Relaxed surfaces of NiNb3F18 (R-3)

Miller indices refer to the conventional cell with roughly a = 8.5 Å, c = 27.2 Å. A slab's termination, or an adsorbate's site, needn't be the most stable one. Unless it was free, the lattice is the bulk crystal's, which may come from another functional.

A (0001) slab (72 F, 12 Nb and 4 Ni atoms, net moment 12 μB), relaxed in r2SCAN+rVV10 with the first 42 atoms held:
88
Lattice="8.5109 0 0 -4.2555 7.3707 0 0 0 30.6529" pbc="T T F"
F 3 1.524 11.841
F 5.691 1.836 11.841
F 4.075 4.011 11.841
F -0.188 1.692 11.917
F -1.271 4.039 11.906
F 1.394 4.25 11.906
F 2.884 6.362 11.917
F -0.122 6.452 11.906
F -2.696 6.687 11.917
Nb -1.356 2.382 13.183
Nb 2.871 5.006 13.183
Nb -1.515 7.354 13.183
F 4.255 0.752 13.949
F 2.779 3.31 13.949
F 5.732 3.309 13.949
F 7.021 0.833 14.155
F 1.466 0.874 14.155
F -0.073 3.241 14.171
F 1.485 5.687 14.171
F 4.28 5.664 14.155
F -1.412 5.813 14.171
F 0.073 1.673 16.482
F -1.466 4.04 16.498
F 1.49 4.081 16.498
F -2.843 6.471 16.482
F -0.024 6.621 16.498
F 2.77 6.597 16.482
F 2.779 1.605 16.704
F 5.732 1.604 16.704
F 4.256 4.162 16.704
Nb 1.356 2.532 17.47
Nb -2.741 4.93 17.47
Nb 1.385 7.279 17.47
F 7.117 0.663 18.746
F 1.271 0.875 18.746
F 0.188 3.222 18.736
F -1.559 5.597 18.736
F 4.378 5.832 18.746
F 1.371 5.922 18.736
F 4.436 0.903 18.812
F 2.82 3.078 18.812
F 5.511 3.39 18.812
F 5.66 1.529 7.349
F 2.75 1.704 7.349
F 4.357 4.137 7.349
F -0.015 1.708 7.383
F -2.769 6.529 7.383
F 2.783 6.504 7.383
F -1.468 4.066 7.625
F 1.468 4.066 7.625
F 0 6.609 7.625
Nb 5.773 0.015 8.373
Nb 1.382 2.364 8.373
Nb 5.612 4.992 8.373
F 6.957 0.693 9.631
F 4.382 0.924 9.647
F 1.377 0.999 9.631
F 2.864 3.114 9.647
F 5.52 3.333 9.647
F 4.432 5.679 9.631
F 0.18 3.355 9.725
F -1.44 5.538 9.725
F 1.26 5.849 9.725
Ni 4.255 2.457 10.755
Ni 0 4.914 10.804
Ni 0 0 19.849
Ni 4.255 2.457 19.898
F -0.18 1.559 20.928
F 2.995 6.435 20.928
F -2.815 6.747 20.928
F 2.991 1.581 21.005
F 5.646 1.8 21.005
F -1.377 3.915 21.022
F 4.129 3.99 21.005
F 1.554 4.22 21.022
F -0.176 6.606 21.022
Nb -1.382 2.55 22.279
Nb 2.738 4.899 22.279
Nb -1.356 7.293 22.279
F 1.468 0.848 23.028
F 7.042 0.847 23.028
F 4.256 5.675 23.028
F 4.154 0.777 23.304
F 0.015 3.205 23.27
F 5.761 3.209 23.304
F 2.851 3.384 23.304
F -1.487 5.755 23.27
F 1.472 5.781 23.27

A (0001) slab (72 F, 12 Nb and 4 Ni atoms, net moment 12 μB), relaxed in r2SCAN+rVV10:
88
Lattice="8.5109 0 0 -4.2555 7.3707 0 0 0 33.017" pbc="T T F"
F -1.421 4.055 8.39
F 1.455 4.113 8.39
F -0.033 6.574 8.39
F 2.825 1.534 8.651
F -0.128 1.599 8.67
F 5.77 1.68 8.651
F 4.171 4.158 8.651
F 2.934 6.461 8.67
F -2.807 6.681 8.67
Nb -1.574 2.739 9.649
Nb 2.67 4.638 9.649
Nb -1.096 7.364 9.649
Ni 0 0 9.701
F 1.476 0.683 10.687
F 7.181 0.936 10.687
F -0.079 3.24 10.65
F 1.489 5.682 10.65
F -1.41 5.819 10.65
F 4.109 5.751 10.687
F 4.28 0.796 10.851
F 2.805 3.266 10.851
F 5.681 3.308 10.851
F 2.791 1.581 13.144
F 5.746 1.627 13.144
F 1.404 4.011 13.109
F -1.484 4.149 13.109
F 4.229 4.163 13.144
F 0.08 6.581 13.109
F 0.007 1.699 13.333
F -2.788 6.515 13.333
F 2.781 6.528 13.333
Nb 5.608 0.072 14.106
Nb 1.514 2.478 14.106
Nb 5.645 4.821 14.106
F 7.075 0.619 15.449
F 4.438 0.76 15.371
F 1.255 0.934 15.449
F 2.695 3.147 15.371
F 0.12 3.375 15.381
F 5.633 3.464 15.371
F -1.392 5.579 15.381
F 1.272 5.787 15.381
F 4.437 5.817 15.449
Ni 0 0 16.532
Ni 0 4.914 16.485
F -0.12 1.538 17.636
F 2.878 1.45 17.646
F 5.816 1.767 17.646
F -1.255 3.98 17.568
F 4.073 4.153 17.646
F 1.436 4.294 17.568
F -0.182 6.467 17.568
F 2.983 6.497 17.636
F -2.863 6.706 17.636
Nb 2.866 0.093 18.911
Nb 6.997 2.436 18.911
Nb 2.903 4.842 18.911
F -0.007 3.215 19.684
F -1.467 5.77 19.684
F 1.475 5.757 19.684
F 1.484 0.764 19.908
F 4.282 0.751 19.873
F 7.107 0.903 19.908
F 2.765 3.287 19.873
F 5.72 3.333 19.873
F 4.176 5.703 19.908
F 2.83 1.606 22.167
F 5.706 1.648 22.167
F 4.231 4.117 22.167
F 1.33 3.977 22.33
F -1.476 4.231 22.33
F 0.146 6.533 22.33
F 0.079 1.673 22.367
F -2.846 6.465 22.367
F 2.767 6.603 22.367
Ni 0 4.914 23.316
Nb 5.841 0.276 23.368
Nb 1.574 2.174 23.368
Nb 5.352 4.921 23.368
F 0.128 3.315 24.347
F -1.449 5.603 24.347
F 1.321 5.824 24.347
F 4.34 0.756 24.366
F 2.74 3.234 24.366
F 5.686 3.38 24.366
F 7.056 0.801 24.627
F 1.421 0.859 24.627
F 4.289 5.71 24.627

A (01-15) slab (108 F, 18 Nb and 6 Ni atoms, net moment 18 μB), relaxed in r2SCAN+rVV10 with the first 86 atoms held:
132
Lattice="8.5109 0 0 4.2555 15.2833 0 0 0 32.3688" pbc="T T F"
F 10.001 13.551 11.775
F 4.256 13.738 11.892
Nb 5.77 14.811 12.051
F 5.649 5.031 12.368
F 8.633 1.012 12.54
F 5.627 1.079 12.478
Ni 8.511 2.904 12.509
F 8.331 4.799 12.458
F 2.984 4.86 12.494
F 2.696 0.817 12.672
Nb 7.126 6.397 12.945
F 8.584 11.606 13.195
F 5.741 7.532 13.334
F 8.535 7.504 13.335
F 2.843 7.634 13.259
F 5.732 11.682 13.414
F 11.29 11.682 13.413
Nb 9.867 12.884 13.477
F 1.436 3.051 13.752
F 7.256 2.8 13.938
F 4.068 2.981 13.899
F 5.511 14.372 14.046
F 8.699 14.191 14.085
F 11.331 14.121 14.232
Nb 2.9 4.288 14.506
F 7.034 5.49 14.57
F 9.988 5.49 14.57
F 4.231 9.668 14.649
F 9.923 9.538 14.725
F 7.026 9.639 14.65
F 4.183 5.566 14.789
Nb 5.64 10.775 15.038
F 5.815 1.071 15.312
F 8.389 0.876 15.443
F 2.884 0.81 15.506
F 9.782 12.311 15.489
F 4.436 12.373 15.526
Ni 4.255 14.268 15.475
F 7.117 12.141 15.615
Nb 6.996 2.36 15.933
F 8.511 3.434 16.092
F 2.765 3.621 16.209
F 5.722 3.654 16.184
F 2.789 7.593 16.185
F 5.746 7.626 16.16
F 8.511 7.814 16.277
Nb 10.026 8.887 16.436
F 8.331 14.158 16.843
F 5.649 14.39 16.753
F 5.627 10.437 16.863
F 8.633 10.371 16.925
Ni 8.511 12.262 16.894
F 11.495 14.219 16.879
F 11.207 10.176 17.057
Nb 2.871 0.473 17.33
F 7.099 1.709 17.643
F 4.328 5.681 17.58
F 1.485 1.608 17.719
F 4.28 1.58 17.72
F 7.034 5.758 17.798
F 9.988 5.758 17.799
Nb 5.611 6.959 17.862
F 9.947 12.41 18.137
F 7.256 12.159 18.323
F 4.068 12.339 18.284
F 9.766 8.447 18.431
F 4.443 8.267 18.47
F 7.075 8.196 18.617
Nb 11.411 13.647 18.891
F 2.77 3.715 19.035
F 8.487 3.743 19.034
F 7.034 14.849 18.955
F 9.988 14.848 18.955
F 5.668 3.614 19.11
F 4.183 14.925 19.174
Nb 1.385 4.85 19.423
F 5.815 10.43 19.697
F 8.389 10.235 19.828
F 5.527 6.387 19.874
F 8.691 6.449 19.911
Ni 8.511 8.344 19.86
F 2.884 10.169 19.891
F 2.862 6.217 20
Nb 6.996 11.719 20.318
F 8.511 12.793 20.477
F 11.276 12.98 20.594
F 1.76 4.136 7.387
F 8.604 2.331 8.649
F 2.817 2.254 9.086
F 5.721 2.435 9.087
Nb 1.434 3.501 9.074
F 8.881 4.915 9.609
F 2.918 8.579 9.687
F 3.03 4.7 9.756
F 4.255 0.307 10.233
F 7.015 0.32 10.195
F 1.395 0.165 10.334
Nb 5.637 1.432 10.657
F 4.221 6.732 10.996
F 1.268 2.972 11.067
Ni 4.246 4.948 11.142
F 7.114 6.674 11.107
F 10.108 6.875 11.118
F 7.138 2.786 11.226
F 4.478 3.062 11.182
Nb 2.683 8.353 11.528
F 4.275 9.287 11.796
F 9.935 9.66 11.791
F 7.043 13.525 11.761
F 7.087 1.588 20.578
F 4.236 1.96 20.572
F 5.724 13.006 20.608
Nb 5.828 2.894 20.84
F 9.884 8.461 21.142
Ni 4.265 6.299 21.227
F 4.033 8.185 21.187
F 6.914 4.372 21.251
F 1.397 4.574 21.261
F 7.243 8.275 21.302
F 4.29 4.515 21.373
Nb 2.874 9.815 21.712
F 7.116 11.083 22.035
F 4.256 10.94 22.135
F 10.007 10.928 22.173
F 5.481 6.548 22.612
F 5.593 2.669 22.682
F 8.14 6.333 22.76
Nb 7.077 7.747 23.295
F 2.79 8.813 23.282
F 5.694 8.993 23.282
F 8.418 8.917 23.72
F 6.751 7.111 24.981

A (11-26) slab (144 F, 24 Nb and 8 Ni atoms, net moment 24 μB), relaxed in r2SCAN+rVV10:
176
Lattice="13.3885 0 0 -5.4103 13.7127 0 0 0 28.7473" pbc="T T F"
F 5.781 8.163 7.32
F 3.625 12.696 7.365
F 7.151 3.618 7.495
F 5.275 5.633 8.215
F 0.1 0.68 8.292
F 7.04 1.034 8.45
F -1.511 5.766 8.453
F -3.479 9.856 8.533
F 3.567 10.228 8.634
F 7.54 6.978 8.843
Nb 5.423 7.309 8.92
Nb 7.231 2.738 9.103
F 3.637 7.611 9.131
Nb 3.535 12.044 9.071
F 9.077 2.705 9.17
F 11.931 3.256 9.219
F 5.527 11.755 9.198
F 1.716 12.032 9.324
F 8.084 11.969 9.372
F 5.45 3.036 9.564
F 5.986 9.217 9.597
F -3.192 13.644 9.632
F 9.887 7.561 9.686
F 0.787 4.829 9.818
F -1.163 9.163 9.87
F 7.48 4.626 9.96
Nb -1.035 4.884 10.032
Ni 8.672 6.102 10.021
Ni 6.977 10.726 10.017
F 3.813 13.654 9.952
Nb 0.474 0.419 10.091
F 10.085 5.019 10.15
Nb -2.932 9.415 10.258
F 12.02 0.291 10.424
F 3.61 4.902 10.467
F 1.615 9.346 10.517
F 5.466 0.344 10.626
F 8.372 9.597 10.575
F 0.797 2.129 10.687
F 5.773 6.871 10.687
F -1.154 6.537 10.923
F -2.835 11.145 10.859
F 7.366 2.231 11.101
F 3.682 11.312 11.06
F -0.173 11.491 11.445
F 1.654 6.805 11.6
F 6.48 11.34 11.64
F 10.021 2.032 11.655
F 3.596 2.371 11.672
F -1.327 4.055 11.691
F 8.285 6.702 11.679
F -4.723 13.128 11.671
F -3.017 8.658 11.96
Nb 3.536 4.169 12.146
F 3.646 8.559 12.148
F 1.932 13.007 12.139
Nb 1.788 8.548 12.153
Nb -0.146 13.148 12.235
F 5.584 3.877 12.255
F 1.732 4.192 12.448
F -1.944 13.419 12.478
F 6.406 8.976 12.592
F 0.019 8.857 12.656
F 4.512 13.337 12.667
F 8.207 4.209 12.762
Ni 3.307 11.886 12.813
Ni 6.967 2.738 12.881
F 5.755 1.264 13.027
F 3.929 5.755 13.026
F 10.224 5.805 13.024
F 2.078 10.449 12.968
F 12.25 1.243 13.111
F 8.512 10.496 13.202
F 1.569 1.54 13.44
Nb 10.458 1.501 13.366
F -1.911 10.708 13.483
F 4.722 10.756 13.486
F 8.342 1.655 13.554
F 6.674 6.093 13.583
Nb 6.73 10.489 13.62
Nb 8.521 6.014 13.713
F 0.024 6.082 13.761
F 6.725 12.299 14.029
F 0.168 12.512 13.957
F 10.489 3.172 14.119
F 3.698 3.405 14.094
F 1.973 8.028 14.145
F 8.691 7.774 14.193
F -0.218 3.522 14.628
F 2.888 12.379 14.603
F -3.83 12.633 14.554
F 6.573 3.289 14.653
F -1.864 8.108 14.718
F 4.693 7.895 14.79
F 10.248 0.612 14.986
Nb 1.751 0.68 15.034
Nb -1.869 9.917 15.128
F 3.598 0.601 15.164
F 1.93 5.039 15.194
F 8.702 5.154 15.307
F 0.139 9.651 15.261
F 6.772 9.699 15.264
Nb -0.187 5.193 15.382
F -3.651 9.91 15.546
F -1.978 5.451 15.637
F 0.047 0.888 15.723
F 6.342 0.939 15.721
F 4.517 5.43 15.721
F 2.783 9.958 15.78
Ni 3.305 3.956 15.866
Ni 1.554 8.521 15.935
F 2.064 2.485 15.986
F 0.349 7.069 16.08
F 4.842 11.55 16.091
F -1.545 11.431 16.156
F 8.539 2.502 16.3
F 6.805 6.987 16.269
F 4.687 2.817 16.492
Nb 5.007 7.259 16.513
Nb 6.735 2.525 16.601
F 2.929 7.399 16.608
F 1.215 11.848 16.599
Nb 3.073 11.859 16.594
F 7.878 11.748 16.788
F 11.598 2.639 17.056
F 6.675 4.323 17.075
F 0.251 4.662 17.092
F 9.584 7.279 17.077
F -1.619 9.067 17.107
F 3.207 13.601 17.147
F -3.424 13.704 17.069
F 5.034 8.916 17.302
F 2.905 4.463 17.646
F 1.179 9.094 17.687
F 11.426 0.157 17.825
F 7.696 9.262 17.888
F 9.474 4.565 18.06
F 4.805 6.35 18.121
F -0.912 13.535 18.06
F -3.511 10.809 18.172
F 3.246 11.06 18.23
F 6.661 1.792 18.28
F -1.749 6.403 18.324
Nb 7.793 10.991 18.489
F 0.187 1.675 18.598
Ni 1.6 0.591 18.727
Nb 11.307 1.809 18.716
Nb 9.797 6.275 18.656
Ni -2.116 9.681 18.73
F 2.792 2.068 18.788
F 1.048 6.752 18.795
F 9.485 1.865 18.929
F 6.024 11.243 18.877
F 8.053 6.762 19.116
F -5.026 12.846 19.061
F 4.822 3.658 19.183
F -1.125 11.189 19.15
F -3.223 8.437 19.375
F 3.145 8.374 19.423
F 11.729 3.437 19.529
F -0.666 8.651 19.55
F 1.195 3.989 19.577
Nb 3.04 3.956 19.644
F 1.224 12.796 19.616
Nb 1.326 8.363 19.676
Nb -0.562 13.098 19.828
F -2.679 13.428 19.905
F 1.294 10.179 20.114
F 8.34 10.551 20.214
F 11.783 0.928 20.295
F 3.231 5.66 20.298
F 4.997 1.061 20.533
F 10.171 6.014 20.456
F 3.121 3.076 21.252
F 1.236 7.71 21.383
F -0.92 12.244 21.428

A (10-11) slab (72 F, 12 Nb and 4 Ni atoms, net moment 12 μB), relaxed in r2SCAN+rVV10:
88
Lattice="8.5109 0 0 -4.2555 9.4184 0 0 0 32.5065" pbc="T T F"
F 1.497 2.866 7.245
F 4.32 2.527 7.581
F 2.836 0.372 7.69
Nb 2.699 2.094 8.391
F 2.987 3.486 9.617
F 1.53 1.372 9.682
F 4.203 1.127 9.823
F 5.796 3.641 9.832
F 0.016 3.71 9.841
F 7.103 1.26 9.944
Nb 7.177 2.912 10.773
F -2.554 6.378 10.861
F 4.559 8.718 11.019
F -1.301 8.819 11.285
Ni 4.207 0.802 11.578
F 5.625 1.936 11.916
F -0.152 1.903 12.128
F 2.87 2.013 12.088
Nb -2.833 7.706 12.089
F -1.491 4.085 12.21
F 4.103 4.42 12.199
F 1.394 4.173 12.258
F 4.323 6.97 13.085
F 1.476 7.312 13.062
F 4.436 0.063 13.294
Nb 2.847 3.686 13.31
F -1.468 7.197 13.258
F -2.965 9.378 13.337
F 7.138 0.035 13.526
Ni 0.024 1.263 13.903
F 1.416 2.505 14.236
F 4.039 2.647 14.289
F 7.249 2.544 14.522
F 5.689 4.945 14.523
F 2.717 5.009 14.577
Nb 1.414 8.399 14.573
F -0.029 4.799 14.7
F 0.024 7.613 15.47
F 2.801 7.612 15.47
F 5.63 0.552 15.553
Nb -1.543 4.24 15.632
F -2.827 7.667 15.646
F 0.134 0.589 15.663
F 2.715 0.644 15.877
F 5.796 3.202 16.629
F -0.134 3.256 16.843
F -1.429 5.597 16.861
Nb -2.712 9.024 16.874
F 2.881 3.293 16.954
F 1.455 5.652 17.036
F 4.232 5.651 17.036
F 4.285 8.465 17.806
Nb 2.841 4.865 17.933
F 1.539 8.255 17.93
F 1.262 1.302 17.984
F -1.434 8.319 17.983
F 4.472 1.199 18.218
F 7.095 1.34 18.271
Ni -0.024 2.582 18.603
F 1.373 3.81 18.981
Nb 5.664 0.16 19.197
F 4.075 3.783 19.213
F -1.291 3.886 19.17
F 5.723 6.067 19.248
F 2.779 5.952 19.444
F -0.067 6.294 19.422
F 2.862 9.091 20.249
F 0.152 8.844 20.307
F -2.764 9.179 20.296
F 5.641 1.832 20.419
F 0.152 1.942 20.378
Nb -1.423 5.558 20.418
F 2.886 1.909 20.591
Ni 4.304 3.044 20.928
F 5.557 4.445 21.222
F -0.303 4.546 21.488
F -1.702 6.886 21.645
Nb 1.334 0.933 21.733
F 1.408 2.586 22.563
F -0.016 0.135 22.666
F 2.714 0.204 22.674
F 4.308 2.718 22.684
F 6.981 2.473 22.824
F 5.524 0.359 22.89
Nb 5.811 1.752 24.115
F 5.675 3.474 24.817
F 4.191 1.319 24.926
F 7.014 0.98 25.262

A (0001) slab (108 F, 18 Nb and 6 Ni atoms, net moment 18 μB), relaxed in r2SCAN+rVV10 with the first 44 atoms held:
132
Lattice="8.5109 0 0 -4.2555 7.3707 0 0 0 39.7452" pbc="T T F"
F 0.073 1.673 16.482
F -1.466 4.04 16.498
F 1.49 4.081 16.498
F -2.843 6.471 16.482
F -0.024 6.621 16.498
F 2.77 6.597 16.482
F 2.779 1.605 16.704
F 5.732 1.604 16.704
F 4.256 4.162 16.704
Nb 1.356 2.532 17.47
Nb -2.741 4.93 17.47
Nb 1.385 7.279 17.47
F 7.117 0.663 18.746
F 1.271 0.875 18.746
F 0.188 3.222 18.736
F -1.559 5.597 18.736
F 4.378 5.832 18.746
F 1.371 5.922 18.736
F 4.436 0.903 18.812
F 2.82 3.078 18.812
F 5.511 3.39 18.812
Ni 0 0 19.846
Ni 4.255 2.457 19.899
F -0.18 1.554 20.933
F 3 6.438 20.933
F -2.82 6.75 20.933
F 2.984 1.582 20.999
F 5.649 1.794 20.999
F -1.371 3.905 21.01
F 4.133 3.995 20.999
F 1.559 4.23 21.01
F -0.188 6.606 21.01
Nb -1.385 2.549 22.275
Nb 2.741 4.897 22.275
Nb -1.356 7.296 22.275
F 1.477 0.852 23.042
F 7.034 0.853 23.042
F 4.255 5.666 23.042
F 0.024 3.207 23.247
F -1.49 5.746 23.247
F 1.466 5.788 23.247
F 4.183 0.784 23.263
F 5.741 3.23 23.263
F 2.843 3.356 23.263
F 5.659 1.526 7.344
F 2.747 1.707 7.344
F 4.36 4.138 7.344
F -0.018 1.712 7.381
F -2.764 6.53 7.381
F 2.782 6.499 7.381
F -1.466 4.063 7.628
F 1.47 4.07 7.628
F -0.004 6.609 7.628
Nb 5.772 0.013 8.371
Nb 1.381 2.365 8.371
Nb 5.614 4.992 8.371
F 6.957 0.695 9.626
F 4.382 0.924 9.644
F 1.379 0.998 9.626
F 2.864 3.114 9.644
F 5.52 3.333 9.644
F 4.431 5.677 9.626
F 0.18 3.355 9.725
F -1.44 5.538 9.725
F 1.261 5.849 9.725
Ni 4.255 2.457 10.75
Ni 0 4.914 10.804
F 3.001 1.522 11.836
F 5.692 1.838 11.836
F 4.073 4.011 11.836
F -0.187 1.69 11.916
F -1.271 4.039 11.906
F 1.393 4.251 11.906
F 2.886 6.364 11.916
F -0.122 6.452 11.906
F -2.698 6.688 11.916
Nb -1.355 2.382 13.181
Nb 2.87 5.006 13.181
Nb -1.515 7.353 13.181
F 4.255 0.752 13.946
F 2.78 3.31 13.946
F 5.732 3.309 13.946
F 7.02 0.833 14.153
F 1.467 0.874 14.153
F -0.073 3.24 14.17
F 1.485 5.688 14.17
F 4.279 5.663 14.153
F -1.413 5.813 14.17
F 2.789 1.583 25.592
F 5.746 1.624 25.592
F 1.413 4.014 25.575
F -1.485 4.14 25.575
F 4.232 4.165 25.592
F 0.073 6.587 25.575
F 0 1.704 25.799
F -2.78 6.518 25.799
F 2.779 6.519 25.799
Nb 5.61 0.074 26.564
Nb 1.515 2.475 26.564
Nb 5.641 4.822 26.564
F 4.443 0.767 27.829
F 2.698 3.14 27.829
F 0.122 3.375 27.839
F 5.625 3.464 27.829
F -1.393 5.577 27.839
F 1.271 5.789 27.839
F 7.074 0.619 27.909
F 1.254 0.935 27.909
F 4.438 5.817 27.909
Ni 0 4.914 28.941
Ni 0 0 28.995
F -1.261 3.979 30.02
F 1.44 4.29 30.02
F -0.18 6.473 30.02
F -0.127 1.533 30.102
F 2.877 1.459 30.119
F 5.809 1.762 30.119
F 4.08 4.15 30.119
F 2.991 6.494 30.102
F -2.864 6.714 30.102
Nb 2.875 0.091 31.374
Nb 6.994 2.444 31.374
Nb 2.897 4.835 31.374
F 0.004 3.219 32.118
F -1.47 5.758 32.118
F 1.466 5.765 32.118
F 4.274 0.745 32.364
F 1.508 0.75 32.401
F 7.107 0.931 32.401
F 2.764 3.297 32.364
F 5.729 3.329 32.364
F 4.151 5.689 32.401
